Relaxed structures from a DFT study of these cases:
- tetrakis(ethylmethylamido)hafnium adsorbed on a full inhibitor layer of acetic acid (bound by AcOH → C2H3O2* + ½ H2; 6.7 per nm²) on bare Cu(111)
- the reaction Hf(NEtMe)4 → C12H31HfN4* + H* (by C-H scission; Hf(NEtMe)4 = tetrakis(ethylmethylamido)hafnium) at a full inhibitor layer of acetic acid (bound by AcOH → C2H3O2* + ½ H2; 6.7 per nm²) on bare Cu(111)
- tetrakis(ethylmethylamido)hafnium adsorbed on a full inhibitor layer of acetic acid (bound by AcOH → C2H3O2* + ½ H2; 6.7 per nm²), less one molecule per cell, on bare Cu(111)
- the reaction Hf(NEtMe)4 → Hf(NEtMe)3* + NEtMe* (Hf(NEtMe)4 = tetrakis(ethylmethylamido)hafnium) at a full inhibitor layer of acetic acid (bound by AcOH → C2H3O2* + ½ H2; 6.7 per nm²), less one molecule per cell, on bare Cu(111)
- the reaction Hf(NEtMe)4 → C12H31HfN4* + H* (by C-H scission; Hf(NEtMe)4 = tetrakis(ethylmethylamido)hafnium) at a full inhibitor layer of acetic acid (bound by AcOH → C2H3O2* + ½ H2; 6.7 per nm²), less one molecule per cell, on bare Cu(111)
- the reaction [C2H3O2]* + Hf(NEtMe)4 → NEtMe* + [C2H3O2]Hf(NEtMe)3* (Hf(NEtMe)4 = tetrakis(ethylmethylamido)hafnium) at a full inhibitor layer of acetic acid (bound by AcOH → C2H3O2* + ½ H2; 6.7 per nm²), less one molecule per cell, on bare Cu(111)

They can include metastable forms and reference structures, such as a clean host or a free molecule. Learned potentials proposed many of the starting structures, and made any amorphous part.

A slab (C32Cu108H62HfN4O20), relaxed in r2SCAN+rVV10 with the first 54 atoms held:
227
Lattice="13.0813 0 0 -6.5407 11.3288 0 0 0 32.5" pbc="T T F"
Cu 2.907 0 6
Cu 7.267 0 6
Cu 11.628 0 6
Cu 0.727 1.259 6
Cu 5.087 1.259 6
Cu 9.448 1.259 6
Cu -1.454 2.518 6
Cu 2.907 2.518 6
Cu 7.267 2.518 6
Cu 0.727 3.776 6
Cu 5.087 3.776 6
Cu 9.448 3.776 6
Cu -1.454 5.035 6
Cu 2.907 5.035 6
Cu 7.267 5.035 6
Cu -3.634 6.294 6
Cu 0.727 6.294 6
Cu 5.087 6.294 6
Cu -1.454 7.553 6
Cu 2.907 7.553 6
Cu 7.267 7.553 6
Cu -3.634 8.811 6
Cu 0.727 8.811 6
Cu 5.087 8.811 6
Cu -5.814 10.07 6
Cu -1.453 10.07 6
Cu 2.907 10.07 6
Cu 1.454 0 8.056
Cu 5.814 0 8.056
Cu 10.174 0 8.056
Cu -0.727 1.259 8.056
Cu 3.634 1.259 8.056
Cu 7.994 1.259 8.056
Cu 1.454 2.518 8.056
Cu 5.814 2.518 8.056
Cu 10.174 2.518 8.056
Cu -0.727 3.776 8.056
Cu 3.634 3.776 8.056
Cu 7.994 3.776 8.056
Cu -2.907 5.035 8.056
Cu 1.454 5.035 8.056
Cu 5.814 5.035 8.056
Cu -0.727 6.294 8.056
Cu 3.634 6.294 8.056
Cu 7.994 6.294 8.056
Cu -2.907 7.553 8.056
Cu 1.454 7.553 8.056
Cu 5.814 7.553 8.056
Cu -5.087 8.811 8.056
Cu -0.727 8.811 8.056
Cu 3.634 8.811 8.056
Cu -2.907 10.07 8.056
Cu 1.454 10.07 8.056
Cu 5.814 10.07 8.056
Cu 6.513 1.241 10.064
Cu 10.901 1.242 10.143
Cu 4.342 2.488 10.142
Cu 8.735 2.5 10.081
Cu 2.158 3.733 10.086
Cu 6.539 3.751 10.072
Cu 10.895 3.756 10.148
Cu -0.02 5.001 10.123
Cu 4.359 5.015 10.077
Cu 8.694 5.005 10.087
Cu -2.181 6.272 10.071
Cu 2.158 6.286 10.087
Cu 6.518 6.283 10.122
Cu -0.005 7.537 10.057
Cu 4.351 7.539 10.136
Cu 8.694 7.56 10.08
Cu -2.207 8.804 10.13
Cu 2.195 8.801 10.081
Cu 6.532 8.797 10.148
Cu -0.024 10.048 10.056
Cu -2.202 11.313 10.128
Cu 2.199 11.314 10.094
Cu 2.168 1.245 10.154
Cu -0.004 2.489 10.166
Cu -4.382 10.052 10.167
Cu 4.362 10.062 10.153
Cu 6.537 11.311 10.184
Cu 7.268 2.448 12.041
Cu 2.896 5.027 12.016
Cu 9.439 6.262 12.001
Cu 0.723 8.818 12.028
Cu 0.71 11.293 12.015
Cu 9.407 1.256 12.148
Cu 5.116 3.746 12.092
Cu 9.401 3.788 12.15
Cu 7.244 4.982 12.128
Cu 0.708 6.294 12.103
Cu -1.441 7.533 12.071
Cu 2.847 7.518 12.143
Cu -1.429 10.036 12.146
Cu 11.586 0 12.215
Cu 0.755 1.245 12.232
Cu 5.115 1.237 12.183
Cu 2.94 2.55 12.195
Cu 11.619 2.52 12.18
Cu 0.726 3.792 12.167
Cu -1.517 5.023 12.179
Cu 5.015 6.268 12.164
Cu 7.261 7.475 12.152
Cu -3.623 8.747 12.197
Cu 5.061 8.781 12.157
Cu 7.255 10.016 12.233
Cu 2.858 10.053 12.161
Cu -3.616 11.292 12.157
O 6.159 4.143 13.835
O -0.319 7.15 13.764
O 8.569 1.621 13.951
O 1.139 4.305 14.044
O 7.692 6.913 14.035
O -0.904 10.156 14.036
O 2.946 0.037 14.093
O 5.585 1.076 14.106
O 11.582 2.458 14.124
O 3.115 3.239 14.104
O 9.022 3.811 14.107
O 4.874 5.947 14.138
O 2.527 7.596 14.08
O -3.445 8.038 14.068
O 5.146 8.746 14.091
O 2.354 9.838 14.058
O 11.414 0.222 14.161
O 1.065 1.252 14.185
O -1.601 5.365 14.161
O 7.146 9.75 14.191
C 8.698 2.707 14.605
C 2.18 3.904 14.637
C 5.558 5.002 14.577
C -0.885 6.305 14.554
C 8.763 7.295 14.596
C 2.442 8.719 14.643
C -0.824 11.267 14.636
C 2.051 0.67 14.71
C 11.523 1.349 14.716
C 6.14 9.201 14.713
H 9.345 5.721 15.845
C -0.622 6.509 16.013
C 9.025 6.76 15.974
C 8.398 2.629 16.074
C 2.322 4.302 16.08
C 5.712 4.83 16.058
H 2.653 5.345 16.092
C 2.39 8.739 16.145
C -0.477 11.211 16.098
C 2.19 0.723 16.207
C 11.591 1.362 16.22
H 7.313 2.58 16.178
H 0.457 6.464 16.166
C 6.107 9.062 16.211
H 0.614 11.193 16.166
H 5.402 3.82 16.333
H 6.768 4.933 16.306
H -0.951 7.51 16.299
H 1.34 8.729 16.446
H 3.242 0.823 16.472
H -0.507 0.989 16.511
H 8.809 1.713 16.493
H -3.269 7.322 16.465
H 5.679 8.095 16.478
H 2.844 9.654 16.524
H -0.865 10.299 16.549
H 10.844 0.686 16.636
H 5.699 0.763 16.626
H 1.611 1.538 16.636
H 11.459 2.37 16.609
H 8.78 3.498 16.605
H 3.059 3.688 16.591
H 1.356 4.244 16.58
H 5.126 5.568 16.599
H -1.12 5.75 16.612
H 8.114 6.772 16.571
H 2.883 7.862 16.561
H 7.104 9.17 16.635
H 5.46 9.843 16.617
H -4.712 11.104 16.61
H -2.88 9.973 17.689
H -4.27 8.95 18.118
H -2.636 8.347 18.332
H -2.925 5.341 18.361
C -3.26 9.252 18.426
H 1.009 9.733 18.493
H 0.972 7.339 18.583
H 8.54 4.708 18.721
H -5.648 10.695 18.791
H -0.975 11.115 19.098
C 9.492 5.012 19.164
H 3.114 0.451 19.258
H 7.075 0.63 19.468
C 0.696 9.81 19.546
H 9.934 4.131 19.633
H 8.756 6.967 19.67
C 0.728 7.424 19.653
C -0.086 11.1 19.732
N -3.199 9.762 19.782
C -5.362 11.007 19.798
H 0.173 6.526 19.933
N -0.044 8.621 19.932
H 0.751 0.668 19.968
C -3.844 11.042 19.966
H 1.632 9.865 20.13
C 9.273 6.141 20.169
H 1.682 7.419 20.202
H -5.811 10.308 20.506
N -2.591 6.657 20.768
Hf -1.901 8.578 20.795
H -0.41 11.231 20.769
H 2.942 0.074 20.971
H 8.591 5.785 20.961
H -1.486 4.86 21.102
C -1.933 5.705 21.643
H -1.122 6.191 22.197
H -2.63 5.289 22.388
H -4.366 9.375 22.381
H 0.398 9.708 22.502
N -1.643 9.251 22.715
H -3.949 7.721 22.852
C -4.016 8.752 23.21
C -0.387 9.729 23.259
H -0.473 10.761 23.634
C -2.676 9.24 23.734
H -4.774 8.787 23.994
H -0.051 9.109 24.105
H -2.796 10.255 24.149
H -2.365 8.607 24.582

A slab (C32Cu108H62HfN4O20), relaxed in r2SCAN+rVV10 with the first 54 atoms held:
227
Lattice="13.0813 0 0 -6.5407 11.3288 0 0 0 32.5" pbc="T T F"
Cu 2.907 0 6
Cu 7.267 0 6
Cu 11.628 0 6
Cu 0.727 1.259 6
Cu 5.087 1.259 6
Cu 9.448 1.259 6
Cu -1.454 2.518 6
Cu 2.907 2.518 6
Cu 7.267 2.518 6
Cu 0.727 3.776 6
Cu 5.087 3.776 6
Cu 9.448 3.776 6
Cu -1.454 5.035 6
Cu 2.907 5.035 6
Cu 7.267 5.035 6
Cu -3.634 6.294 6
Cu 0.727 6.294 6
Cu 5.087 6.294 6
Cu -1.454 7.553 6
Cu 2.907 7.553 6
Cu 7.267 7.553 6
Cu -3.634 8.811 6
Cu 0.727 8.811 6
Cu 5.087 8.811 6
Cu -5.814 10.07 6
Cu -1.453 10.07 6
Cu 2.907 10.07 6
Cu 1.454 0 8.056
Cu 5.814 0 8.056
Cu 10.174 0 8.056
Cu -0.727 1.259 8.056
Cu 3.634 1.259 8.056
Cu 7.994 1.259 8.056
Cu 1.454 2.518 8.056
Cu 5.814 2.518 8.056
Cu 10.174 2.518 8.056
Cu -0.727 3.776 8.056
Cu 3.634 3.776 8.056
Cu 7.994 3.776 8.056
Cu -2.907 5.035 8.056
Cu 1.454 5.035 8.056
Cu 5.814 5.035 8.056
Cu -0.727 6.294 8.056
Cu 3.634 6.294 8.056
Cu 7.994 6.294 8.056
Cu -2.907 7.553 8.056
Cu 1.454 7.553 8.056
Cu 5.814 7.553 8.056
Cu -5.087 8.811 8.056
Cu -0.727 8.811 8.056
Cu 3.634 8.811 8.056
Cu -2.907 10.07 8.056
Cu 1.454 10.07 8.056
Cu 5.814 10.07 8.056
Cu 6.514 1.243 10.067
Cu 10.906 1.242 10.133
Cu 4.343 2.49 10.142
Cu 8.736 2.504 10.079
Cu 2.16 3.735 10.086
Cu 6.542 3.745 10.079
Cu 10.898 3.76 10.149
Cu -0.02 5.002 10.123
Cu 4.362 5.014 10.077
Cu 8.693 5.008 10.085
Cu -2.181 6.27 10.073
Cu 2.159 6.287 10.088
Cu 6.518 6.284 10.123
Cu -0.005 7.538 10.054
Cu 4.351 7.54 10.139
Cu 8.693 7.561 10.081
Cu -2.21 8.806 10.124
Cu 2.194 8.8 10.083
Cu -0.026 10.047 10.055
Cu -2.204 11.314 10.127
Cu 2.197 11.312 10.089
Cu 2.169 1.246 10.156
Cu -0.001 2.49 10.163
Cu 6.532 8.797 10.151
Cu -4.383 10.053 10.167
Cu 4.362 10.061 10.156
Cu 6.538 11.311 10.185
Cu 2.899 5.03 12.015
Cu 9.439 6.268 12.004
Cu 0.722 8.815 12.032
Cu 0.709 11.282 12.012
Cu 9.428 1.252 12.122
Cu 7.281 2.439 12.058
Cu 5.121 3.744 12.096
Cu 9.413 3.804 12.145
Cu 7.246 4.984 12.126
Cu 0.71 6.292 12.102
Cu -1.447 7.537 12.059
Cu 2.849 7.521 12.147
Cu -1.432 10.038 12.139
Cu 11.585 0 12.216
Cu 0.751 1.248 12.235
Cu 5.113 1.237 12.174
Cu 11.62 2.523 12.171
Cu 2.94 2.552 12.199
Cu 0.726 3.791 12.163
Cu -1.51 5.03 12.199
Cu 5.018 6.269 12.166
Cu 7.266 7.475 12.158
Cu -3.622 8.752 12.196
Cu 5.061 8.78 12.165
Cu 7.251 10.018 12.234
Cu 2.856 10.055 12.164
Cu -3.622 11.297 12.159
O -0.296 7.169 13.736
O 8.403 1.712 13.842
O 6.166 4.155 13.839
O 1.133 4.31 14.035
O 7.717 6.928 14.043
O -0.941 10.16 14.035
O 2.921 0.03 14.094
O 5.523 1.08 14.103
O 11.558 2.463 14.112
O 3.107 3.24 14.107
O 9.039 3.842 14.118
O 4.878 5.955 14.141
O 2.533 7.605 14.088
O -3.437 8.082 14.079
O 5.143 8.749 14.104
O 2.341 9.846 14.064
O 11.375 0.229 14.166
O 1.045 1.252 14.192
O -1.589 5.409 14.196
O 7.139 9.758 14.192
C 8.627 2.75 14.563
C 2.176 3.918 14.63
C 5.565 5.013 14.581
C -0.888 6.372 14.558
C 8.772 7.343 14.612
C 2.446 8.728 14.65
C -0.891 11.273 14.635
C 2.026 0.658 14.716
C 11.492 1.359 14.712
C 6.139 9.205 14.72
H 9.472 5.865 15.915
C 8.332 2.6 16.023
H 2.662 5.39 16.047
C -0.679 6.685 16.007
C 9.016 6.855 16.011
H 7.252 2.494 16.123
C 2.323 4.35 16.063
C 5.725 4.845 16.061
C -0.579 11.219 16.104
C 2.154 0.689 16.215
C 11.566 1.39 16.216
H 0.389 6.598 16.218
H -0.966 7.725 16.177
C 2.426 8.759 16.154
C 6.122 9.072 16.221
H 0.508 11.156 16.189
H 5.404 3.841 16.342
H 6.784 4.934 16.303
H 8.786 1.684 16.401
H 3.205 0.664 16.497
H -0.503 1.1 16.5
H 8.074 6.751 16.547
H 5.606 8.155 16.505
H 1.391 8.873 16.483
H 2.993 9.619 16.508
H 5.625 0.789 16.619
H 1.667 1.566 16.636
H 11.366 2.391 16.591
H 8.681 3.46 16.587
H 3.055 3.742 16.589
H 1.357 4.313 16.563
H 5.15 5.592 16.603
H -3.385 7.511 16.55
H 2.831 7.837 16.567
H 7.134 9.085 16.624
H 5.57 9.919 16.634
H -1.013 10.329 16.557
H -4.866 11.121 16.616
H 10.874 0.668 16.65
H -1.246 6.021 16.654
H -2.316 4.144 17.895
H -3.282 9.619 17.975
H 1.406 10.7 18.214
H -0.129 4.713 18.293
H 9.578 5.365 18.354
H 0.136 8.63 18.622
C 10.095 4.466 18.695
H 8.383 7.805 18.738
H 9.356 3.675 18.849
H -1.875 10.079 18.925
H 3.002 0.545 19.038
C -2.928 9.792 19.006
H 0.8 5.955 19.132
C 1.034 10.498 19.218
C 0.045 5.178 19.274
H 1.765 8.475 19.263
C 0.807 9.001 19.416
H 0.107 11.057 19.363
H -4.78 10.77 19.615
C -3.705 10.96 19.611
N -1.159 5.735 19.846
C -4.331 7.967 19.763
N -3.008 8.562 19.774
H 0.483 4.4 19.922
H 1.772 10.877 19.925
C -2.223 4.754 19.983
H 8.762 6.992 20.263
H 8.004 8.578 20.289
H -1.809 3.813 20.384
H -3.385 11.134 20.64
H -2.937 5.104 20.744
Hf -1.481 7.569 20.702
N 0.236 8.646 20.706
H 2.081 8.656 21.739
C 1.055 9.044 21.833
H 1.125 10.133 21.943
H -0.604 4.904 22.32
H -3.636 8.666 22.485
H 0.486 6.254 22.641
N -2.06 7.282 22.64
H 0.628 8.653 22.758
C -0.277 5.608 23.086
C -3.187 7.993 23.218
C -1.442 6.417 23.629
H -3.968 7.301 23.568
H 0.198 5.045 23.89
H -2.194 5.727 24.047
H -2.88 8.597 24.084
H -1.096 7.027 24.479

A slab (C32Cu108H62HfN4O20), relaxed in r2SCAN+rVV10 with the first 54 atoms held:
227
Lattice="13.0813 0 0 -6.5407 11.3288 0 0 0 32.5" pbc="T T F"
Cu 2.907 0 6
Cu 7.267 0 6
Cu 11.628 0 6
Cu 0.727 1.259 6
Cu 5.087 1.259 6
Cu 9.448 1.259 6
Cu -1.454 2.518 6
Cu 2.907 2.518 6
Cu 7.267 2.518 6
Cu 0.727 3.776 6
Cu 5.087 3.776 6
Cu 9.448 3.776 6
Cu -1.454 5.035 6
Cu 2.907 5.035 6
Cu 7.267 5.035 6
Cu -3.634 6.294 6
Cu 0.727 6.294 6
Cu 5.087 6.294 6
Cu -1.454 7.553 6
Cu 2.907 7.553 6
Cu 7.267 7.553 6
Cu -3.634 8.811 6
Cu 0.727 8.811 6
Cu 5.087 8.811 6
Cu -5.814 10.07 6
Cu -1.453 10.07 6
Cu 2.907 10.07 6
Cu 1.454 0 8.056
Cu 5.814 0 8.056
Cu 10.174 0 8.056
Cu -0.727 1.259 8.056
Cu 3.634 1.259 8.056
Cu 7.994 1.259 8.056
Cu 1.454 2.518 8.056
Cu 5.814 2.518 8.056
Cu 10.174 2.518 8.056
Cu -0.727 3.776 8.056
Cu 3.634 3.776 8.056
Cu 7.994 3.776 8.056
Cu -2.907 5.035 8.056
Cu 1.454 5.035 8.056
Cu 5.814 5.035 8.056
Cu -0.727 6.294 8.056
Cu 3.634 6.294 8.056
Cu 7.994 6.294 8.056
Cu -2.907 7.553 8.056
Cu 1.454 7.553 8.056
Cu 5.814 7.553 8.056
Cu -5.087 8.811 8.056
Cu -0.727 8.811 8.056
Cu 3.634 8.811 8.056
Cu -2.907 10.07 8.056
Cu 1.454 10.07 8.056
Cu 5.814 10.07 8.056
Cu 4.33 -0.001 10.124
Cu 6.515 1.229 10.083
Cu 10.906 1.249 10.125
Cu 8.727 2.517 10.076
Cu 6.521 3.744 10.08
Cu 10.888 3.74 10.125
Cu 0.005 4.987 10.085
Cu 4.353 5.016 10.134
Cu 8.718 5.015 10.086
Cu -2.206 6.276 10.08
Cu 2.178 6.266 10.084
Cu 6.531 6.293 10.085
Cu 0.001 7.54 10.088
Cu 4.346 7.536 10.105
Cu 8.707 7.555 10.086
Cu -2.202 8.803 10.074
Cu 2.176 8.82 10.107
Cu 6.533 8.803 10.13
Cu 0.001 10.039 10.051
Cu 4.343 10.078 10.129
Cu 2.176 11.32 10.108
Cu 2.179 1.258 10.154
Cu 0.005 2.499 10.169
Cu 4.355 2.511 10.159
Cu 2.182 3.745 10.163
Cu -4.382 10.062 10.163
Cu 6.54 11.307 10.171
Cu 7.266 2.458 12.044
Cu 7.261 4.983 12.032
Cu 9.421 1.273 12.094
Cu -1.474 5.05 12.081
Cu 2.915 5.066 12.148
Cu 0.667 6.261 12.069
Cu 5.106 6.316 12.13
Cu 9.446 6.266 12.101
Cu -1.463 7.494 12.089
Cu 2.872 7.547 12.077
Cu 7.305 7.511 12.129
Cu -3.568 8.792 12.131
Cu 5.035 8.808 12.087
Cu -1.432 10.025 12.076
Cu 0.682 11.25 12.092
Cu 11.598 0.027 12.18
Cu 0.756 1.243 12.186
Cu 5.111 1.221 12.172
Cu 2.965 2.522 12.235
Cu -1.475 2.552 12.176
Cu 0.715 3.802 12.212
Cu 5.142 3.787 12.191
Cu 9.433 3.817 12.183
Cu 0.66 8.77 12.176
Cu 7.241 9.991 12.248
Cu 2.864 10.114 12.199
Cu -3.613 11.28 12.187
H -0.096 10.064 13.067
O 8.275 1.704 13.761
O 1.793 7.948 13.752
O 8.463 6.718 13.889
O 4.898 8.834 14.006
O 11.361 0.221 14.116
O 0.902 1.119 14.123
O 5.285 1.338 14.135
O 11.453 2.458 14.117
O 0.853 4.118 14.142
O 5.956 4.126 14.067
O 2.785 5.26 14.083
O 5.485 6.31 14.058
O -3.224 8.457 14.072
O -3.78 11.194 14.138
O 3.424 2.585 14.182
O 8.961 3.791 14.175
O 7.036 9.463 14.197
O 2.43 10.035 14.228
C 8.526 2.686 14.555
C 5.842 5.255 14.632
C -3.912 7.539 14.571
C 2.191 8.864 14.573
C 1.813 0.474 14.701
C 11.39 1.339 14.693
C 4.406 2.015 14.731
C 1.85 4.668 14.688
C 5.916 9.124 14.677
H -1.095 9.472 15.231
H -2.424 4.975 15.486
O -0.659 6.939 15.575
H -0.903 4.19 15.744
H -0.201 10.786 15.946
C 8.227 2.422 15.998
H 3.223 7.726 15.979
C 2.358 8.392 15.98
H 7.141 2.41 16.097
C 6.146 5.376 16.103
C -3.931 7.389 16.059
C -1.053 10.119 16.116
H -1.977 10.687 16.144
C 1.744 0.43 16.202
C 11.341 1.329 16.197
C 4.546 2.204 16.221
C 1.92 4.645 16.186
C -1.624 4.861 16.219
H 1.49 7.79 16.248
C 5.753 9.056 16.172
H 8.584 1.43 16.268
H 6.68 6.306 16.276
H 8.991 6.351 16.339
H 5.06 3.151 16.379
H 8.32 7.987 16.441
H 5.339 8.087 16.444
H 10.724 0.502 16.546
H 6.733 4.54 16.471
H 2.958 4.616 16.511
C -0.942 6.169 16.489
H -3.001 7.766 16.476
H 5.03 9.817 16.466
H -5.579 11.055 16.483
H 2.684 0.097 16.628
H 12.356 1.18 16.566
H 1.475 1.411 16.593
H 10.973 2.273 16.585
H 8.658 3.185 16.644
H 1.368 3.797 16.588
H 1.469 5.558 16.574
H 5.14 1.412 16.671
H 3.574 2.276 16.7
H 5.202 5.429 16.652
H 2.52 9.216 16.673
H 6.688 9.221 16.701
H -1.997 4.414 17.141
H 0.059 8.601 17.195
C -0.822 9.224 17.263
O -0.635 6.405 17.74
H -3.544 9.554 17.815
N -1.556 9.016 18.296
H -2.535 10.895 18.379
H 9.264 5.199 18.491
C -2.75 9.833 18.512
H 1.677 6.353 18.559
H -3.569 6.917 18.759
H 2.627 4.1 19.113
H 0.857 4.124 19.212
C 9.386 5.953 19.291
H 7.249 6.28 19.447
H -3.095 9.665 19.529
C 1.77 6.04 19.601
Hf -1.139 7.141 19.645
C 1.774 4.514 19.659
H 10.491 3.591 19.919
H 2.737 6.424 19.962
N -2.495 5.696 20.058
C 8.092 6.033 20.098
N 0.696 6.646 20.384
H 7.873 5.077 20.576
H -0.111 9.708 20.592
H 1.832 4.156 20.689
C -2.432 4.39 20.663
H 8.166 6.794 20.876
H -1.449 4.238 21.111
N -1.653 8.413 21.202
H -1.536 10.556 21.193
C -0.917 9.656 21.332
H -4.366 9.06 21.432
H 9.9 4.249 21.454
C 1.066 6.754 21.787
H 1.954 7.391 21.916
H 1.304 5.777 22.228
H -2.936 7.178 22.256
C -2.571 8.206 22.308
C -3.764 9.162 22.339
H -0.448 9.74 22.324
H 0.248 7.187 22.361
H -3.449 10.203 22.42
H -4.408 8.945 23.195
H -2.026 8.303 23.264

A slab (C32Cu108H62HfN4O20), relaxed in r2SCAN+rVV10 with the first 54 atoms held:
227
Lattice="13.0813 0 0 -6.5407 11.3288 0 0 0 32.5" pbc="T T F"
Cu 2.907 0 6
Cu 7.267 0 6
Cu 11.628 0 6
Cu 0.727 1.259 6
Cu 5.087 1.259 6
Cu 9.448 1.259 6
Cu -1.454 2.518 6
Cu 2.907 2.518 6
Cu 7.267 2.518 6
Cu 0.727 3.776 6
Cu 5.087 3.776 6
Cu 9.448 3.776 6
Cu -1.454 5.035 6
Cu 2.907 5.035 6
Cu 7.267 5.035 6
Cu -3.634 6.294 6
Cu 0.727 6.294 6
Cu 5.087 6.294 6
Cu -1.454 7.553 6
Cu 2.907 7.553 6
Cu 7.267 7.553 6
Cu -3.634 8.811 6
Cu 0.727 8.811 6
Cu 5.087 8.811 6
Cu -5.814 10.07 6
Cu -1.453 10.07 6
Cu 2.907 10.07 6
Cu 1.454 0 8.056
Cu 5.814 0 8.056
Cu 10.174 0 8.056
Cu -0.727 1.259 8.056
Cu 3.634 1.259 8.056
Cu 7.994 1.259 8.056
Cu 1.454 2.518 8.056
Cu 5.814 2.518 8.056
Cu 10.174 2.518 8.056
Cu -0.727 3.776 8.056
Cu 3.634 3.776 8.056
Cu 7.994 3.776 8.056
Cu -2.907 5.035 8.056
Cu 1.454 5.035 8.056
Cu 5.814 5.035 8.056
Cu -0.727 6.294 8.056
Cu 3.634 6.294 8.056
Cu 7.994 6.294 8.056
Cu -2.907 7.553 8.056
Cu 1.454 7.553 8.056
Cu 5.814 7.553 8.056
Cu -5.087 8.811 8.056
Cu -0.727 8.811 8.056
Cu 3.634 8.811 8.056
Cu -2.907 10.07 8.056
Cu 1.454 10.07 8.056
Cu 5.814 10.07 8.056
Cu -0.01 10.042 10.042
Cu 8.737 0.001 10.087
Cu 6.517 1.239 10.064
Cu 2.167 1.257 10.14
Cu -0.011 2.493 10.147
Cu 4.342 2.492 10.111
Cu 8.725 2.492 10.103
Cu 2.172 3.771 10.087
Cu 6.519 3.757 10.069
Cu 10.895 3.757 10.15
Cu -0.022 5.024 10.105
Cu 4.322 5.018 10.092
Cu 8.689 5.008 10.089
Cu -2.205 6.268 10.098
Cu 6.519 6.285 10.093
Cu 0.007 7.516 10.068
Cu 4.328 7.544 10.133
Cu 8.707 7.561 10.083
Cu -2.193 8.798 10.111
Cu 2.199 8.764 10.094
Cu 6.536 8.802 10.129
Cu 4.39 10.062 10.115
Cu -2.2 11.312 10.109
Cu 10.885 1.249 10.158
Cu 2.187 6.261 10.188
Cu -4.376 10.056 10.153
Cu 6.541 11.32 10.177
Cu 0.765 8.813 12.031
Cu 0.74 11.287 12.023
Cu 5.112 1.247 12.143
Cu 7.234 2.469 12.051
Cu 2.915 2.567 12.116
Cu 0.708 3.781 12.064
Cu 5.023 3.79 12.063
Cu 9.377 3.764 12.12
Cu 7.182 5.009 12.101
Cu 0.732 6.29 12.135
Cu 5.02 6.282 12.084
Cu 9.401 6.264 12.054
Cu -1.433 7.532 12.065
Cu 7.256 7.515 12.114
Cu -1.401 10.04 12.086
Cu 2.889 10.056 12.061
Cu -3.611 11.308 12.14
Cu 0.758 1.249 12.222
Cu 11.605 2.508 12.189
Cu -1.531 5.027 12.19
Cu -3.576 8.783 12.178
Cu 5.055 8.768 12.165
Cu 7.262 10.019 12.209
Cu 5.034 11.313 12.192
Cu 9.358 1.238 12.257
Cu 2.871 7.556 12.303
O 6.232 4.017 13.698
O 1.227 4.517 13.783
O 8.184 6.754 13.801
O -0.285 7.186 13.758
O 3.138 3.345 13.936
O 9.093 3.839 14.045
O -0.851 10.144 13.959
O 2.975 0.041 14.083
O 11.511 0.167 14.148
O 5.554 1.053 14.075
O 11.679 2.405 14.144
O -3.324 8.309 14.146
O 5.243 8.591 14.106
O 1.123 1.292 14.183
O 8.863 1.611 14.225
O -1.558 5.4 14.183
O 7.2 9.686 14.164
O 2.696 7.328 14.348
C 2.204 4.036 14.43
H 1.579 9.74 14.504
C -0.858 6.359 14.562
C -4.086 7.409 14.555
C -0.911 11.237 14.596
C 2.1 0.694 14.707
C 11.67 1.286 14.716
C 8.975 2.775 14.709
C 6.22 9.117 14.708
H 3.312 10.042 14.736
C 5.777 4.415 14.826
O 5.33 5.58 14.984
C 2.425 9.571 15.177
C 2.664 8.104 15.315
H 6.49 2.625 15.745
H 4.775 2.919 15.867
C 5.754 3.4 15.926
C 2.194 4.307 15.903
H 9.516 6.015 16.032
C -0.652 6.633 16.018
C 9.016 6.987 15.992
H 2.429 5.364 16.059
H 2.217 10.032 16.143
C -0.873 11.095 16.085
C 2.27 0.772 16.202
C 11.833 1.246 16.211
C 9.008 2.948 16.208
H 0.42 6.665 16.222
H -1.049 7.626 16.24
C 6.187 9.041 16.206
H 1.185 4.121 16.275
H 7.994 6.842 16.341
H 3.27 1.145 16.424
H 2.913 3.691 16.437
H -1.761 10.531 16.378
H -0.005 10.499 16.367
H 12.574 0.491 16.463
H 10.033 3.205 16.48
H 8.38 3.789 16.499
O 2.843 7.646 16.528
H 5.981 8.006 16.52
H 5.685 0.724 16.599
H -0.945 2.216 16.6
H -1.132 5.879 16.637
H -3.538 7.705 16.615
H 7.114 9.395 16.649
H 5.351 9.647 16.558
H -4.338 11.093 16.619
H 10.885 0.949 16.664
H 1.526 1.417 16.661
H 8.703 2.044 16.733
Cu 4.842 6.112 16.715
H 5.873 3.868 16.903
H 7.208 5.617 17.924
H 4.429 10.558 18.134
H 7.212 0.05 18.312
H 1.257 5.211 18.257
H -0.804 9.688 18.286
H 2.4 11.134 18.404
H -0.317 8.011 18.542
H 3.283 4.608 18.556
N 4.585 6.276 18.578
Hf 2.805 7.947 18.603
N 1.267 9.388 18.647
C 1.452 10.818 18.848
H -0.024 0.179 18.907
C -0.129 9.035 18.855
H 6.729 9.75 18.909
H 4.934 4.189 18.975
C 7.044 5.736 18.999
H -1.017 6.095 19.005
H 6.094 7.662 18.964
H -0.83 4.339 19.088
C 4.163 4.962 19.086
C 4.673 10.42 19.193
C 1.031 5.397 19.312
C 5.843 6.643 19.259
H 6.927 4.742 19.433
H 7.945 6.177 19.432
C 6.184 10.576 19.37
C -0.482 5.287 19.505
N 4.119 9.152 19.624
N 1.628 6.667 19.681
H 4.186 11.258 19.726
H 1.497 4.57 19.875
H -0.436 9.111 19.91
H 3.908 5.02 20.155
H 5.667 6.667 20.345
C 1.425 11.253 20.313
H 8.117 1.004 20.402
H 6.461 10.619 20.424
H -0.762 5.299 20.559
H 0.469 11.012 20.78
H 2.212 10.746 20.872
C 1.339 7.059 21.046
C 4.371 8.887 21.026
H 0.263 7.115 21.247
H 3.918 7.94 21.331
H 1.738 8.057 21.251
H 5.441 8.803 21.252
H 3.96 9.676 21.678
H 1.779 6.365 21.781
